Relaxed structures: C2/c Cu6Sn5(110) on Cmcm VB(010)

1 cell of Cu6Sn5(110) on 7 of VB(010), with [1-10] along [10-2]; the film is strained by +1.7% and −3.6% in the plane and +1.2% along its normal. The learned potential PET-MAD placed the film on the substrate, for up to three pairs of terminations. DFT then relaxed up to 6 Å on each side of the interface, with the rest of the substrate held and the rest of the film rigid, and the same atoms of each slab alone.

The interface (42 B, 24 Cu, 20 Sn and 42 V atoms), relaxed in r2SCAN+rVV10:
128
Lattice="-5.9104 3.0308 0 -2.9552 -9.0924 0 0 0 38.4" pbc="T T F"
V -6.65 -6.062 7.685
V -3.695 -6.062 7.685
V -6.65 -3.031 7.685
V -3.695 -3.031 7.685
V -6.65 0 7.685
V -3.695 0 7.685
V -0.74 0 7.685
B -5.172 -7.58 8.252
B -8.127 -4.55 8.252
B -5.172 -4.55 8.252
B -2.217 -4.55 8.252
B -5.172 -1.519 8.252
B -2.217 -1.519 8.252
B -5.172 1.512 8.252
B -3.695 -7.577 9.258
B -6.65 -4.546 9.258
B -3.695 -4.546 9.258
B -6.65 -1.515 9.258
B -3.695 -1.515 9.258
B -0.74 -1.515 9.258
B -3.695 1.516 9.258
V -8.126 -6.061 9.94
V -5.171 -6.061 9.94
V -2.216 -6.061 9.94
V -5.171 -3.031 9.94
V -2.216 -3.031 9.94
V -5.171 0 9.94
V -2.216 0 9.94
V -3.694 -7.577 11.578
V -6.649 -4.546 11.578
V -3.694 -4.546 11.578
V -6.649 -1.515 11.578
V -3.694 -1.515 11.578
V -0.739 -1.515 11.578
V -3.694 1.516 11.578
B -8.127 -6.062 12.244
B -5.172 -6.062 12.244
B -2.216 -6.062 12.244
B -5.172 -3.031 12.244
B -2.216 -3.031 12.244
B -5.172 0 12.244
B -2.216 0 12.244
B -6.649 -6.062 13.25
B -3.694 -6.062 13.25
B -6.649 -3.031 13.25
B -3.694 -3.031 13.25
B -6.649 0 13.25
B -3.694 0 13.25
B -0.739 0 13.25
V -5.173 -7.576 13.926
V -8.128 -4.546 13.925
V -5.174 -4.546 13.926
V -2.218 -4.548 13.923
V -5.171 -1.515 13.92
V -2.214 -1.515 13.922
V -5.17 1.515 13.923
V -6.647 -6.062 15.578
V -3.698 -6.062 15.584
V -6.658 -3.032 15.574
V -3.696 -3.032 15.568
V -6.648 0.005 15.57
V -3.686 0.004 15.567
V -0.734 -0.006 15.573
B -5.173 -1.511 16.23
B -5.173 -7.586 16.273
B -8.128 -4.55 16.264
B -5.181 -4.553 16.258
B -2.225 -4.532 16.259
B -2.205 -1.52 16.259
B -5.163 1.525 16.261
B -3.698 -7.584 17.205
B -6.659 -4.542 17.236
B -3.708 -4.539 17.24
B -6.66 -1.513 17.221
B -3.68 -1.506 17.184
B -0.727 -1.524 17.212
B -3.69 1.507 17.24
V -5.155 -3.012 17.85
V -5.204 -6.071 17.95
V -2.258 -6.05 17.893
V -5.156 -0.008 17.865
V -2.173 -0.021 17.933
V -8.124 -6.056 17.965
V -2.224 -3.028 17.959
Cu -6.652 -4.235 19.432
Cu -6.553 -1.592 19.407
Cu -3.873 -4.584 19.468
Cu -3.651 1.376 19.504
Sn -3.842 -1.474 19.776
Sn -3.644 -7.517 19.885
Sn -6.348 1.327 19.918
Cu -2.227 -3.42 20.754
Sn -6.105 -5.79 21.247
Cu -3.48 -5.536 21.744
Sn -6.662 -2.465 21.832
Cu -2.166 -1.061 21.797
Cu -4.717 -7.713 22.44
Cu -8.089 -4.489 22.633
Sn -3.644 -3.107 22.835
Cu -6.704 0.1 22.788
Sn -4.097 0.256 22.95
Cu -6.66 -6.303 23.797
Sn -0.473 -0.493 23.815
Cu -5.435 -1.691 24.168
Sn -3.942 -5.964 24.325
Sn -6.837 -3.91 24.931
Cu -2.423 0.987 25.055
Cu -4.097 -3.494 25.369
Sn -1.424 -3.22 25.38
Sn -3.749 -0.887 26.31
Sn -7.293 -6.815 26.393
Cu -2.628 -5.285 26.526
Cu -1.142 -0.821 26.462
Cu -6.004 -2.138 26.662
Sn -4.115 -7.331 27.274
Cu -7.352 -4.227 27.591
Cu -5.89 0.334 27.708
Sn -4.646 -4.147 27.909
Cu -5.664 2.809 28.585
Cu -6.096 -6.182 28.68
Cu -4.61 -1.545 28.771
Sn -7.22 -1.846 29.062
Sn -2 -1.317 29.147
Cu -4.471 -7.864 29.847
Cu -3.243 -3.401 29.889
Sn -4.255 0.835 29.957
Sn -7.7 -4.558 30.391
Sn -4.619 -5.407 30.805

The strained slab of C2/c Cu6Sn5(110) alone (24 Cu and 20 Sn atoms), relaxed in r2SCAN+rVV10:
44
Lattice="-5.9104 3.0308 0 -2.9552 -9.0924 0 0 0 25.6" pbc="T T F"
Sn -3.576 -1.692 7.107
Cu -6.159 -1.694 7.339
Sn -3.723 -8.171 7.754
Cu -7.507 -3.718 7.886
Sn -5.925 0.878 7.945
Cu -4.895 -3.687 8.198
Cu -3.347 0.693 8.164
Cu -2.255 -3.656 8.26
Sn -6.247 -5.871 8.711
Cu -3.535 -5.59 9.233
Cu -2.03 -1.031 9.351
Sn -6.713 -2.319 9.825
Cu -4.793 -7.65 10.212
Cu -8.147 -4.504 10.308
Sn -3.548 -3.022 10.457
Cu -6.73 0.167 10.528
Sn -4.113 0.252 10.692
Cu -6.663 -6.259 11.445
Sn -0.478 -0.473 11.541
Sn -3.985 -5.872 11.932
Cu -5.364 -1.644 11.938
Sn -6.849 -3.884 12.625
Cu -2.436 1.014 12.749
Cu -4.109 -3.467 13.063
Sn -1.436 -3.193 13.073
Sn -3.762 -0.861 14.004
Sn -7.305 -6.788 14.086
Cu -2.641 -5.258 14.22
Cu -1.154 -0.794 14.156
Cu -6.017 -2.111 14.355
Sn -4.127 -7.304 14.968
Cu -7.364 -4.2 15.285
Cu -5.902 0.36 15.402
Sn -4.658 -4.121 15.603
Cu -5.676 2.836 16.279
Cu -6.108 -6.156 16.374
Cu -4.623 -1.518 16.465
Sn -7.232 -1.819 16.756
Sn -2.012 -1.291 16.841
Cu -4.484 -7.838 17.54
Cu -3.256 -3.374 17.583
Sn -4.268 0.861 17.651
Sn -7.713 -4.531 18.085
Sn -4.631 -5.38 18.499

The interface (42 B, 24 Cu, 20 Sn and 42 V atoms), relaxed in r2SCAN+rVV10:
128
Lattice="-5.9104 3.0308 0 -2.9552 -9.0924 0 0 0 36" pbc="T T F"
V -6.65 -6.062 6.574
V -3.695 -6.062 6.574
V -6.65 -3.031 6.574
V -3.695 -3.031 6.574
V -6.65 0 6.574
V -3.695 0 6.574
V -0.74 0 6.574
B -5.172 -7.58 7.141
B -8.127 -4.55 7.141
B -5.172 -4.55 7.141
B -2.217 -4.55 7.141
B -5.172 -1.519 7.141
B -2.217 -1.519 7.141
B -5.172 1.512 7.141
B -3.695 -7.577 8.147
B -6.65 -4.546 8.147
B -3.695 -4.546 8.147
B -6.65 -1.515 8.147
B -3.695 -1.515 8.147
B -0.74 -1.515 8.147
B -3.695 1.516 8.147
V -8.126 -6.061 8.828
V -5.171 -6.061 8.828
V -2.216 -6.061 8.828
V -5.171 -3.031 8.828
V -2.216 -3.031 8.828
V -5.171 0 8.828
V -2.216 0 8.828
V -3.694 -7.577 10.466
V -6.649 -4.546 10.466
V -3.694 -4.546 10.466
V -6.649 -1.515 10.466
V -3.694 -1.515 10.466
V -0.739 -1.515 10.466
V -3.694 1.516 10.466
B -8.127 -6.062 11.133
B -5.172 -6.062 11.133
B -2.216 -6.062 11.133
B -5.172 -3.031 11.133
B -2.216 -3.031 11.133
B -5.172 0 11.133
B -2.216 0 11.133
B -6.649 -6.062 12.139
B -3.694 -6.062 12.139
B -6.649 -3.031 12.139
B -3.694 -3.031 12.139
B -6.649 0 12.139
B -3.694 0 12.139
B -0.739 0 12.139
V -5.17 -7.575 12.812
V -2.219 -4.551 12.815
V -8.128 -4.544 12.818
V -5.173 -4.548 12.817
V -5.173 -1.519 12.812
V -2.217 -1.517 12.807
V -5.171 1.517 12.807
V -6.651 -6.056 14.466
V -3.694 -6.071 14.474
V -6.652 -3.047 14.476
V -3.699 -3.05 14.452
V -6.655 -0.01 14.456
V -3.699 0.002 14.45
V -0.742 0.014 14.457
B -5.178 -1.533 15.143
B -2.227 -1.519 15.118
B -5.174 1.529 15.12
B -5.169 -7.559 15.155
B -8.135 -4.551 15.184
B -5.174 -4.566 15.166
B -2.219 -4.568 15.15
B -6.654 -4.558 16.109
B -3.698 -4.565 16.119
B -6.647 -1.536 16.131
B -3.704 -1.527 16.093
B -0.747 -1.507 16.052
B -3.694 1.528 16.081
B -3.695 -7.578 16.153
V -5.175 0.026 16.745
V -2.233 0.012 16.74
V -8.102 -6.094 16.844
V -5.141 -3.071 16.817
V -2.24 -3.053 16.767
V -5.181 -6.064 16.91
V -2.253 -6.049 16.86
Cu -6.473 -1.471 18.302
Cu -3.747 -1.432 18.251
Cu -3.693 -7.786 18.534
Sn -0.909 -1.521 18.549
Sn -6.811 -4.432 18.804
Sn -3.558 1.227 18.82
Cu -2.558 -3.303 19.358
Sn -3.953 -5.392 19.569
Cu -5.359 2.535 20.313
Cu -7.235 -2.14 20.461
Sn -4.564 -1.91 20.584
Cu -2.391 -7.274 21.133
Cu -5.743 -4.115 21.301
Sn -0.969 -2.656 21.434
Cu -4.195 0.561 21.432
Sn -1.605 0.601 21.621
Cu -4.223 -5.887 22.344
Sn -6.888 -6.152 22.526
Cu -2.972 -1.317 22.769
Sn -7.477 -2.522 23.014
Sn -4.396 -3.503 23.563
Cu -2.938 -7.697 23.687
Cu -1.657 -3.087 24.001
Sn -4.894 0.218 24.011
Sn -1.337 -0.485 24.896
Sn -4.839 -6.393 24.996
Cu -7.598 -6.474 25.094
Cu -6.111 -1.84 25.174
Cu -3.576 -1.738 25.31
Sn -7.614 -3.876 25.928
Cu -4.923 -3.801 26.233
Cu -3.408 0.763 26.308
Sn -2.225 -3.749 26.544
Cu -6.202 -5.819 27.102
Cu -3.686 -5.792 27.329
Cu -2.184 -1.127 27.404
Sn -4.799 -1.383 27.706
Sn -5.497 2.069 27.757
Cu -8.035 -4.434 28.531
Sn -4.831 -7.875 28.648
Cu -6.781 0.031 28.554
Sn -5.21 -4.101 29.043
Cu -6.636 -6.25 29.489
Sn -2.208 -5.009 29.466

The strained slab of C2/c Cu6Sn5(110) alone (24 Cu and 20 Sn atoms), relaxed in r2SCAN+rVV10:
44
Lattice="-5.9104 3.0308 0 -2.9552 -9.0924 0 0 0 25.6" pbc="T T F"
Sn -0.988 -1.289 7.097
Cu -3.538 -1.196 7.352
Sn -6.989 -4.69 7.896
Sn -3.433 1.324 7.972
Cu -3.796 -7.987 8.2
Cu -2.315 -3.271 8.214
Cu -5.637 -0.21 8.307
Sn -3.849 -5.374 8.784
Cu -7.024 -2.164 9.298
Cu -5.489 2.357 9.371
Sn -4.322 -2.128 9.582
Cu -2.398 -7.281 10.215
Cu -5.761 -4.144 10.349
Sn -1.086 -2.655 10.483
Cu -4.29 0.447 10.506
Sn -1.691 0.563 10.689
Sn -6.927 -6.213 11.523
Cu -4.25 -5.924 11.464
Cu -3.034 -1.377 11.829
Sn -7.492 -2.516 11.968
Sn -4.437 -3.552 12.609
Cu -2.979 -7.746 12.734
Cu -1.697 -3.135 13.048
Sn -4.934 0.17 13.058
Sn -1.377 -0.534 13.943
Sn -4.88 -6.441 14.042
Cu -7.638 -6.523 14.141
Cu -6.152 -1.889 14.221
Cu -3.616 -1.787 14.357
Sn -7.655 -3.924 14.975
Cu -4.963 -3.85 15.28
Cu -3.449 0.714 15.355
Sn -2.266 -3.798 15.591
Cu -6.243 -5.868 16.149
Cu -3.727 -5.841 16.376
Cu -2.225 -1.176 16.451
Sn -4.839 -1.432 16.753
Sn -5.537 2.02 16.804
Cu -8.075 -4.483 17.578
Cu -6.822 -0.018 17.601
Sn -4.872 -7.923 17.694
Sn -5.251 -4.15 18.09
Cu -6.677 -6.299 18.536
Sn -2.248 -5.058 18.513

The interface (42 B, 24 Cu, 20 Sn and 42 V atoms), relaxed in r2SCAN+rVV10:
128
Lattice="-5.9104 3.0308 0 -2.9552 -9.0924 0 0 0 36" pbc="T T F"
V -6.65 -6.062 6.527
V -3.695 -6.062 6.527
V -6.65 -3.031 6.527
V -3.695 -3.031 6.527
V -6.65 0 6.527
V -3.695 0 6.527
V -0.74 0 6.527
B -5.172 -7.58 7.095
B -8.127 -4.55 7.095
B -5.172 -4.55 7.095
B -2.217 -4.55 7.095
B -5.172 -1.519 7.095
B -2.217 -1.519 7.095
B -5.172 1.512 7.095
B -3.695 -7.577 8.1
B -6.65 -4.546 8.1
B -3.695 -4.546 8.1
B -6.65 -1.515 8.1
B -3.695 -1.515 8.1
B -0.74 -1.515 8.1
B -3.695 1.516 8.1
V -8.126 -6.061 8.782
V -5.171 -6.061 8.782
V -2.216 -6.061 8.782
V -5.171 -3.031 8.782
V -2.216 -3.031 8.782
V -5.171 0 8.782
V -2.216 0 8.782
V -3.694 -7.577 10.42
V -6.649 -4.546 10.42
V -3.694 -4.546 10.42
V -6.649 -1.515 10.42
V -3.694 -1.515 10.42
V -0.739 -1.515 10.42
V -3.694 1.516 10.42
B -8.127 -6.062 11.087
B -5.172 -6.062 11.087
B -2.216 -6.062 11.087
B -5.172 -3.031 11.087
B -2.216 -3.031 11.087
B -5.172 0 11.087
B -2.216 0 11.087
B -6.649 -6.062 12.092
B -3.694 -6.062 12.092
B -6.649 -3.031 12.092
B -3.694 -3.031 12.092
B -6.649 0 12.092
B -3.694 0 12.092
B -0.739 0 12.092
V -5.173 -7.58 12.767
V -8.128 -4.547 12.764
V -5.171 -4.547 12.76
V -2.215 -4.545 12.763
V -5.169 -1.514 12.766
V -2.215 -1.514 12.77
V -5.172 1.514 12.768
V -6.656 -6.069 14.406
V -3.693 -6.065 14.412
V -6.649 -3.022 14.403
V -3.689 -3.021 14.413
V -6.642 0.008 14.42
V -3.693 -0.005 14.426
V -0.739 -0.006 14.428
B -5.173 -7.579 15.102
B -8.13 -4.552 15.102
B -5.175 -4.548 15.064
B -2.207 -4.54 15.091
B -5.161 -1.499 15.114
B -2.216 -1.524 15.121
B -5.171 1.513 15.118
B -3.686 -4.551 16.01
B -6.654 -4.537 16.045
B -6.638 -1.498 16.038
B -3.697 -7.574 16.08
B -3.691 -1.524 16.106
B -0.731 -1.518 16.064
B -3.699 1.508 16.053
V -2.186 -6.064 16.744
V -5.246 -6.045 16.723
V -5.182 -3.053 16.702
V -8.083 -6.064 16.816
V -2.192 -3.04 16.794
V -5.157 0.024 16.838
V -2.222 -0.004 16.754
Cu -3.737 -7.423 18.228
Sn -3.877 -4.548 18.502
Cu -3.679 -1.601 18.478
Sn -6.507 -1.783 18.627
Sn -0.862 -1.336 18.777
Sn -3.463 1.344 18.918
Sn -7.212 -4.731 19.383
Cu -2.151 -3.321 20.109
Cu -5.241 -0.168 20.19
Cu -3.997 -8.26 20.39
Sn -3.701 -5.657 21.081
Cu -6.873 -2.378 21.24
Cu -5.376 2.096 21.201
Sn -4.107 -2.223 21.486
Cu -8.051 -4.549 22.039
Cu -5.561 -4.272 22.328
Cu -4.12 0.24 22.442
Sn -6.844 0.114 22.459
Sn -1.493 0.318 22.812
Sn -6.812 -6.434 23.423
Cu -4.133 -6.156 23.572
Cu -2.854 -1.584 23.816
Sn -7.306 -2.743 23.937
Sn -4.271 -3.779 24.581
Cu -2.798 -7.957 24.734
Sn -4.784 -0.069 25.035
Cu -1.556 -3.378 25.081
Sn -1.184 -0.78 25.949
Sn -4.775 -6.705 26.043
Cu -7.461 -6.735 26.086
Cu -5.97 -2.116 26.204
Cu -3.432 -2.032 26.317
Sn -7.429 -4.138 26.983
Cu -4.777 -4.127 27.257
Cu -3.31 0.414 27.268
Sn -2.151 -4.067 27.636
Cu -6.05 -6.053 28.266
Cu -3.583 -6.101 28.332
Cu -1.984 -1.425 28.45
Sn -4.591 -1.797 28.716
Sn -5.226 1.703 28.717
Cu -8.139 -4.898 29.306
Cu -6.499 -0.301 29.422
Sn -4.828 -8.097 29.547

The strained slab of C2/c Cu6Sn5(110) alone (24 Cu and 20 Sn atoms), relaxed in r2SCAN+rVV10:
44
Lattice="-5.9104 3.0308 0 -2.9552 -9.0924 0 0 0 25.6" pbc="T T F"
Sn -3.548 -4.362 7.05
Sn -6.434 -2.126 7.514
Sn -1.045 -1.447 7.947
Cu -4.994 -6.31 8.005
Cu -3.761 -1.871 8.036
Sn -6.922 -4.821 8.804
Sn -3.273 0.704 8.777
Cu -3.625 -8.147 9.107
Cu -2.142 -3.522 9.184
Cu -5.515 -0.375 9.283
Sn -3.58 -5.549 9.96
Cu -5.302 2.1 10.17
Cu -6.787 -2.425 10.273
Sn -4.102 -2.343 10.6
Cu -8.116 -4.54 11.199
Cu -5.588 -4.395 11.341
Cu -4.133 0.223 11.429
Sn -6.845 0.141 11.486
Sn -1.52 0.278 11.559
Sn -6.772 -6.475 12.479
Cu -4.103 -6.211 12.481
Cu -2.838 -1.587 12.812
Sn -7.29 -2.745 12.933
Sn -4.255 -3.782 13.578
Cu -2.782 -7.96 13.73
Sn -4.768 -0.072 14.031
Cu -1.54 -3.381 14.077
Sn -1.168 -0.783 14.945
Sn -4.76 -6.708 15.04
Cu -7.445 -6.738 15.082
Cu -5.954 -2.119 15.2
Cu -3.416 -2.035 15.313
Sn -7.413 -4.141 15.979
Cu -4.761 -4.13 16.253
Cu -3.294 0.411 16.265
Sn -2.135 -4.07 16.633
Cu -6.034 -6.056 17.262
Cu -3.567 -6.104 17.329
Cu -1.968 -1.428 17.447
Sn -4.576 -1.8 17.713
Sn -5.21 1.7 17.713
Cu -8.123 -4.901 18.302
Cu -6.483 -0.304 18.418
Sn -4.812 -8.1 18.544
